Relaxed structures from a DFT study of the recoil ejection of O from the surface of a monolayer of MoS2, then modified (added O: 0.7 per nm²)

They can include metastable forms, forms that only their symmetry keeps from distorting, and reference structures, such as a clean host or a free molecule. Many lattices were held, and may come from another functional. Learned potentials proposed many of the starting structures, and made any amorphous part.

A slab (16 Mo, 1 O and 32 S atoms), relaxed in r2SCAN:
49
Lattice="12.6927 0 0 -6.3464 10.9922 0 0 0 18.5" pbc="T T F"
S 1.571 0.908 1.997
S 4.776 0.909 1.998
S 7.936 0.916 2.01
S 11.103 0.916 2.009
S -0.016 3.657 1.998
S 3.173 3.666 2.024
S 6.362 3.657 1.999
S 9.519 3.667 2.01
S -1.584 6.413 2.01
S 1.587 6.432 1.999
S 4.76 6.431 1.999
S 7.931 6.413 2.011
S -3.172 9.163 2.009
S 0 9.161 2.01
S 3.173 9.164 2.01
S 6.346 9.161 2.009
Mo -0.001 1.833 3.565
Mo 3.173 1.801 3.551
Mo 6.347 1.833 3.566
Mo 9.52 1.834 3.567
Mo -1.586 4.578 3.565
Mo 1.559 4.598 3.552
Mo 4.788 4.598 3.553
Mo 7.933 4.578 3.566
Mo -3.173 7.33 3.565
Mo 0.004 7.331 3.566
Mo 3.173 7.33 3.566
Mo 6.343 7.331 3.566
Mo -4.763 10.079 3.564
Mo -1.583 10.08 3.565
Mo 1.586 10.078 3.568
Mo 4.76 10.077 3.567
S 3.173 3.665 5.034
S 1.588 0.918 5.123
S 4.758 0.918 5.124
S 7.934 0.918 5.125
S 11.106 0.918 5.124
S 0.001 3.666 5.124
S 6.345 3.666 5.125
S 9.52 3.666 5.124
S -1.587 6.414 5.122
S 1.586 6.412 5.125
S 4.76 6.412 5.125
S 7.933 6.415 5.122
S -3.173 9.163 5.121
S 0 9.162 5.124
S 3.174 9.162 5.124
S 6.347 9.162 5.124
O 3.172 3.663 6.504
